Relaxed crystal structures

MnFe3B8 (Pm), relaxed in r2SCAN:
{"group": "Pm", "cell": {"a": 4.796, "b": 4.785, "c": 3.741, "beta": 89.95}, "sites": [["Mn", "1a", 0.4806, 0, 0.6248], ["Fe", "1a", 0.9805, 0, 0.8745], ["Fe", "1b", 0.0215, 0.5, 0.1274], ["Fe", "1b", 0.5224, 0.5, 0.3826], ["B", "2c", 0.3439, 0.1803, 0.1081], ["B", "2c", 0.8406, 0.182, 0.3946], ["B", "2c", 0.1629, 0.3182, 0.6093], ["B", "2c", 0.661, 0.3183, 0.8984]]}

FeBeB2 (Amm2), relaxed in PBEsol:
{"group": "Amm2", "cell": {"a": 2.858, "b": 2.722, "c": 7.392}, "sites": [["Fe", "2a", 0, 0, 0.146], ["Be", "2b", 0.5, 0, 0.84], ["B", "2a", 0, 0, 0.4261], ["B", "2b", 0.5, 0, 0.5562]]}
